Relaxed structures from a DFT study of Hf on Zr's site in ZrO2 (P21/c)

They can include metastable forms and reference structures, such as a clean host or a free molecule. Learned potentials proposed many of the starting structures, and made any amorphous part.

A periodic cell (HfO96Zr47), relaxed in HSE06:
144
Lattice="-4.2653 -10.3944 -5.2491 4.2653 -10.3944 5.2491 -11.1837 5.1972 5.2491" pbc="T T T"
Zr -3.367 -10.174 -3.72
O -4.938 -9.059 -2.743
O -4.481 -11.728 -2.5
O -4.481 -6.53 -2.5
O -2.607 -14.693 -1.833
O -7.758 -9.497 -1.832
O -2.607 -9.496 -1.833
O -2.607 -4.299 -1.833
Zr -6.052 -10.614 -1.522
Zr -6.051 -5.416 -1.522
Zr -3.81 -13.212 -1.096
Zr -8.96 -8.015 -1.096
Zr -3.81 -8.015 -1.096
O -2.103 -17.291 -0.785
O -7.254 -12.096 -0.786
O -2.104 -12.095 -0.785
O -12.402 -6.898 -0.786
O -7.254 -6.897 -0.784
O -2.104 -6.897 -0.786
O -0.23 -19.523 -0.119
O -5.381 -14.326 -0.119
O -0.229 -14.325 -0.118
O -10.53 -9.13 -0.119
O -5.38 -9.129 -0.119
O -0.231 -9.129 -0.119
O -10.53 -3.932 -0.119
O -5.381 -3.932 -0.117
O -0.23 -3.932 -0.119
O -4.924 -11.659 0.125
O -10.072 -6.461 0.126
O -4.923 -6.462 0.126
O -3.05 -13.89 0.791
O -8.2 -8.691 0.792
O -3.049 -8.693 0.791
O -13.349 -3.495 0.792
O -8.201 -3.495 0.792
O -3.051 -3.495 0.792
Zr -1.343 -17.969 1.102
Zr -6.494 -12.773 1.102
Zr -1.343 -12.773 1.102
Zr -11.643 -7.576 1.102
Zr -6.494 -7.575 1.103
Zr -1.343 -7.576 1.101
Zr -11.642 -2.378 1.102
Zr -6.495 -2.38 1.102
Zr -1.343 -2.378 1.102
Zr -4.252 -15.371 1.529
Zr 0.899 -15.37 1.529
Zr -9.402 -10.174 1.529
Zr -4.252 -10.174 1.529
Zr 0.898 -10.174 1.529
Zr -9.401 -4.977 1.53
Zr -4.252 -4.978 1.529
Zr 0.898 -4.977 1.528
Zr -4.252 0.22 1.528
O -2.546 -16.489 1.84
O -7.695 -11.29 1.839
O -2.546 -11.291 1.839
O -12.845 -6.094 1.839
O -7.691 -6.09 1.844
O -2.547 -6.094 1.839
O -7.695 -0.896 1.839
O -2.546 -0.896 1.839
O -5.823 -14.257 2.506
O -0.673 -14.257 2.507
O -10.971 -9.059 2.506
O -5.821 -9.058 2.506
O -0.672 -9.059 2.506
O -10.969 -3.863 2.506
O -5.831 -3.87 2.51
O -0.673 -3.863 2.506
O -5.822 1.334 2.506
O -5.366 -16.926 2.749
O -10.514 -11.727 2.749
O -5.366 -11.728 2.749
O -0.216 -11.728 2.749
O -10.515 -6.53 2.749
O -0.216 -6.531 2.749
O -10.515 -1.334 2.749
O -5.366 -1.337 2.748
O -5.367 -6.528 2.753
O -8.642 -14.694 3.416
O -3.492 -14.694 3.416
O -8.641 -9.496 3.416
O -3.492 -9.497 3.416
O 1.658 -9.496 3.417
O -8.638 -4.301 3.42
O -3.493 -4.299 3.416
O -8.642 0.898 3.416
Zr -6.936 -15.81 3.727
Zr -12.084 -10.612 3.727
Zr -6.935 -10.613 3.726
Zr -1.786 -10.614 3.727
Zr -12.085 -5.416 3.727
Hf -6.931 -5.414 3.721
Zr -1.786 -5.416 3.726
Zr -12.084 -0.219 3.726
Zr -6.936 -0.219 3.726
Zr -9.843 -13.212 4.153
Zr -4.695 -13.212 4.153
Zr 0.456 -13.212 4.154
Zr -9.84 -8.011 4.153
Zr -4.694 -8.014 4.153
Zr 0.456 -8.014 4.154
Zr -9.841 -2.82 4.153
Zr -4.696 -2.819 4.154
Zr -9.844 2.38 4.153
O -8.137 -12.095 4.463
O -2.988 -12.095 4.464
O 2.162 -12.095 4.464
O -8.135 -6.892 4.463
O -2.987 -6.898 4.464
O -8.137 -1.7 4.464
O -6.264 -9.128 5.13
O -1.115 -9.129 5.131
O -6.27 -3.937 5.127
O -10.957 -11.657 5.374
O -5.807 -11.658 5.374
O -0.658 -11.658 5.374
O -10.957 -6.46 5.374
O -5.809 -6.457 5.368
O -0.657 -6.461 5.374
O -10.957 -1.263 5.374
O -5.807 -1.265 5.374
O -10.957 3.934 5.373
O -9.082 -8.69 6.04
O -3.935 -8.691 6.041
O 1.215 -8.692 6.041
O -9.085 -3.493 6.043
O -3.938 -3.494 6.041
O -9.084 1.702 6.04
Zr -7.377 -7.573 6.349
Zr -2.228 -7.575 6.351
Zr -7.378 -2.379 6.351
Zr -5.137 -10.173 6.778
Zr -5.138 -4.978 6.777
O -8.579 -11.29 7.088
O -8.58 -6.093 7.09
O -3.43 -6.093 7.087
O -8.579 -0.896 7.088
O -6.706 -9.059 7.755
O -6.706 -3.862 7.755
O -6.249 -6.53 7.996
Zr -7.82 -5.416 8.976

A periodic cell (HfO96Zr47), relaxed in DD-r2SCAN (20.6% exact exchange):
144
Lattice="-4.2734 -10.3983 -5.2344 4.2734 -10.3983 5.2344 -11.1317 5.1992 5.2344" pbc="T T T"
Zr -3.372 -10.184 -3.713
O -4.94 -9.061 -2.731
O -4.469 -11.736 -2.502
O -4.469 -6.536 -2.502
O -2.624 -14.725 -1.809
O -7.76 -9.527 -1.808
O -2.624 -9.526 -1.809
O -2.624 -4.327 -1.809
Zr -6.038 -10.613 -1.521
Zr -6.037 -5.414 -1.52
Zr -3.803 -13.213 -1.095
Zr -8.939 -8.013 -1.095
Zr -3.803 -8.013 -1.095
O -2.08 -17.324 -0.807
O -7.217 -12.127 -0.808
O -2.081 -12.126 -0.807
O -12.35 -6.927 -0.808
O -7.217 -6.925 -0.805
O -2.081 -6.926 -0.808
O -0.236 -19.534 -0.114
O -5.372 -14.335 -0.114
O -0.234 -14.334 -0.114
O -10.506 -9.137 -0.114
O -5.372 -9.136 -0.114
O -0.236 -9.136 -0.115
O -10.507 -3.936 -0.114
O -5.372 -3.937 -0.112
O -0.236 -3.936 -0.114
O -4.9 -11.661 0.115
O -10.033 -6.461 0.117
O -4.9 -6.463 0.117
O -3.055 -13.871 0.808
O -8.191 -8.669 0.81
O -3.055 -8.671 0.809
O -13.325 -3.471 0.809
O -8.191 -3.471 0.809
O -3.056 -3.472 0.81
Zr -1.332 -17.982 1.096
Zr -6.469 -12.783 1.096
Zr -1.332 -12.784 1.096
Zr -11.602 -7.584 1.097
Zr -6.469 -7.584 1.098
Zr -1.332 -7.584 1.096
Zr -11.602 -2.385 1.096
Zr -6.469 -2.387 1.097
Zr -1.333 -2.385 1.096
Zr -4.234 -15.383 1.522
Zr 0.902 -15.382 1.522
Zr -9.37 -10.184 1.522
Zr -4.234 -10.184 1.522
Zr 0.901 -10.184 1.522
Zr -9.367 -4.985 1.525
Zr -4.235 -4.986 1.523
Zr 0.902 -4.985 1.521
Zr -4.234 0.214 1.522
O -2.512 -16.47 1.811
O -7.646 -11.269 1.809
O -2.512 -11.271 1.81
O -12.781 -6.071 1.809
O -7.642 -6.067 1.817
O -2.513 -6.072 1.81
O -7.646 -0.871 1.809
O -2.511 -0.872 1.81
O -5.803 -14.26 2.503
O -0.667 -14.26 2.504
O -10.936 -9.06 2.503
O -5.801 -9.06 2.503
O -0.667 -9.061 2.503
O -10.933 -3.863 2.504
O -5.811 -3.871 2.508
O -0.667 -3.863 2.503
O -5.802 1.336 2.503
O -5.331 -16.935 2.733
O -10.465 -11.735 2.733
O -5.331 -11.735 2.732
O -0.196 -11.736 2.733
O -10.465 -6.535 2.733
O -5.335 -6.532 2.737
O -0.196 -6.536 2.732
O -10.465 -1.338 2.732
O -5.331 -1.341 2.731
O -8.622 -14.726 3.426
O -3.486 -14.725 3.426
O -8.62 -9.525 3.426
O -3.486 -9.527 3.427
O 1.649 -9.526 3.427
O -8.614 -4.328 3.43
O -3.487 -4.327 3.426
O -8.621 0.871 3.426
Zr -6.899 -15.811 3.714
Zr -12.032 -10.611 3.714
Zr -6.898 -10.612 3.714
Zr -1.764 -10.613 3.714
Zr -12.033 -5.414 3.714
Hf -6.894 -5.412 3.708
Zr -1.764 -5.414 3.713
Zr -12.032 -0.215 3.713
Zr -6.899 -0.215 3.713
Zr -9.799 -13.212 4.139
Zr -4.665 -13.212 4.139
Zr 0.47 -13.212 4.14
Zr -9.795 -8.009 4.139
Zr -4.665 -8.012 4.139
Zr 0.47 -8.013 4.139
Zr -9.796 -2.817 4.138
Zr -4.668 -2.816 4.14
Zr -9.8 2.385 4.138
O -8.077 -12.126 4.426
O -2.942 -12.127 4.428
O 2.192 -12.126 4.427
O -8.075 -6.918 4.425
O -2.942 -6.927 4.426
O -8.077 -1.727 4.427
O -6.233 -9.135 5.12
O -1.098 -9.136 5.12
O -6.24 -3.944 5.115
O -5.761 -11.66 5.349
O -0.627 -11.661 5.35
O -10.896 -6.461 5.35
O -5.764 -6.456 5.343
O -0.626 -6.461 5.35
O -10.896 -1.262 5.349
O -5.761 -1.264 5.35
O -10.896 3.937 5.349
O -10.896 -11.66 5.35
O -9.05 -8.668 6.042
O -3.918 -8.668 6.044
O 1.218 -8.671 6.044
O -9.054 -3.47 6.045
O -3.922 -3.47 6.044
O -9.052 1.728 6.043
Zr -7.329 -7.581 6.328
Zr -2.194 -7.584 6.331
Zr -7.33 -2.386 6.33
Zr -5.096 -10.183 6.756
Zr -5.097 -4.986 6.755
O -8.507 -11.269 7.043
O -8.509 -6.071 7.046
O -3.373 -6.07 7.043
O -8.507 -0.871 7.044
O -6.663 -9.06 7.737
O -6.664 -3.862 7.737
O -6.191 -6.536 7.964
Zr -7.76 -5.414 8.948

A periodic cell (HfO96Zr47), relaxed in r2SCAN:
144
Lattice="-4.2817 -10.4501 -5.2588 4.2817 -10.4501 5.2588 -11.1779 5.2251 5.2588" pbc="T T T"
Zr -3.381 -10.23 -3.732
O -4.958 -9.106 -2.745
O -4.478 -11.795 -2.513
O -4.478 -6.569 -2.512
O -2.631 -14.802 -1.812
O -7.785 -9.577 -1.811
O -2.631 -9.576 -1.813
O -2.631 -4.351 -1.813
Zr -6.055 -10.671 -1.525
Zr -6.055 -5.445 -1.525
Zr -3.817 -13.283 -1.103
Zr -8.971 -8.058 -1.102
Zr -3.817 -8.058 -1.102
O -2.087 -17.413 -0.816
O -7.242 -12.191 -0.817
O -2.088 -12.189 -0.816
O -12.392 -6.965 -0.817
O -7.242 -6.962 -0.813
O -2.087 -6.964 -0.816
O -0.24 -19.632 -0.116
O -5.395 -14.407 -0.116
O -0.238 -14.405 -0.116
O -10.547 -9.183 -0.116
O -5.394 -9.182 -0.116
O -0.24 -9.182 -0.116
O -10.547 -3.957 -0.116
O -5.394 -3.957 -0.114
O -0.24 -3.957 -0.116
O -4.915 -11.719 0.117
O -10.065 -6.493 0.119
O -4.914 -6.494 0.12
O -3.067 -13.937 0.817
O -8.222 -8.709 0.819
O -3.066 -8.712 0.817
O -13.373 -3.485 0.818
O -8.222 -3.486 0.818
O -3.068 -3.486 0.818
Zr -1.336 -18.067 1.104
Zr -6.492 -12.842 1.103
Zr -1.336 -12.843 1.103
Zr -11.643 -7.617 1.104
Zr -6.492 -7.617 1.106
Zr -1.336 -7.617 1.103
Zr -11.642 -2.393 1.104
Zr -6.491 -2.394 1.105
Zr -1.337 -2.393 1.104
Zr -4.253 -15.455 1.527
Zr 0.902 -15.453 1.526
Zr -9.407 -10.23 1.527
Zr -4.253 -10.23 1.527
Zr 0.9 -10.23 1.527
Zr -9.404 -5.006 1.53
Zr -4.254 -5.006 1.528
Zr 0.901 -5.005 1.526
Zr -4.253 0.22 1.526
O -2.524 -16.549 1.815
O -7.676 -11.322 1.813
O -2.523 -11.324 1.814
O -12.829 -6.098 1.813
O -7.671 -6.094 1.823
O -2.524 -6.1 1.814
O -7.676 -0.873 1.813
O -2.523 -0.873 1.813
O -5.83 -14.331 2.513
O -0.676 -14.331 2.514
O -10.981 -9.105 2.514
O -5.828 -9.104 2.513
O -0.676 -9.106 2.514
O -10.977 -3.882 2.514
O -5.84 -3.891 2.519
O -0.676 -3.881 2.513
O -5.829 1.343 2.513
O -5.35 -17.02 2.746
O -10.502 -11.794 2.747
O -5.35 -11.794 2.746
O -0.196 -11.795 2.747
O -10.502 -6.569 2.747
O -0.196 -6.569 2.746
O -10.502 -1.345 2.746
O -5.35 -1.35 2.745
O -5.355 -6.564 2.753
O -8.657 -14.802 3.447
O -3.503 -14.802 3.447
O -8.654 -9.575 3.446
O -3.503 -9.577 3.447
O 1.65 -9.577 3.448
O -3.504 -4.351 3.446
O -8.656 0.873 3.447
O -8.647 -4.354 3.452
Zr -6.927 -15.895 3.733
Zr -12.078 -10.669 3.734
Zr -6.925 -10.67 3.733
Zr -1.773 -10.671 3.733
Zr -12.079 -5.445 3.734
Hf -6.922 -5.444 3.727
Zr -1.773 -5.445 3.733
Zr -12.078 -0.221 3.733
Zr -6.926 -0.221 3.732
Zr -9.841 -13.283 4.156
Zr -4.689 -13.283 4.156
Zr 0.465 -13.283 4.157
Zr -9.836 -8.053 4.156
Zr -4.689 -8.056 4.156
Zr 0.465 -8.057 4.156
Zr -9.837 -2.837 4.155
Zr -4.692 -2.836 4.157
Zr -9.842 2.392 4.155
O -8.111 -12.189 4.442
O -2.959 -12.19 4.444
O 2.194 -12.189 4.444
O -8.108 -6.953 4.44
O -2.958 -6.964 4.442
O -8.111 -1.739 4.443
O -6.265 -9.181 5.142
O -1.112 -9.182 5.143
O -6.273 -3.966 5.136
O -10.938 -11.717 5.376
O -5.785 -11.717 5.376
O -0.632 -11.719 5.376
O -10.938 -6.493 5.376
O -5.789 -6.487 5.368
O -0.632 -6.493 5.376
O -10.938 -1.268 5.375
O -5.785 -1.27 5.376
O -10.938 3.957 5.375
O -9.089 -8.708 6.074
O -3.941 -8.708 6.077
O 1.215 -8.711 6.076
O -9.093 -3.484 6.078
O -3.944 -3.484 6.076
O -9.092 1.739 6.076
Zr -7.361 -7.613 6.359
Zr -2.209 -7.617 6.363
Zr -7.362 -2.393 6.362
Zr -5.125 -10.229 6.786
Zr -5.127 -5.006 6.783
O -8.546 -11.322 7.071
O -8.548 -6.098 7.074
O -3.394 -6.097 7.071
O -8.546 -0.873 7.072
O -6.7 -9.105 7.772
O -6.701 -3.88 7.771
O -6.22 -6.569 8.002
Zr -7.797 -5.445 8.992
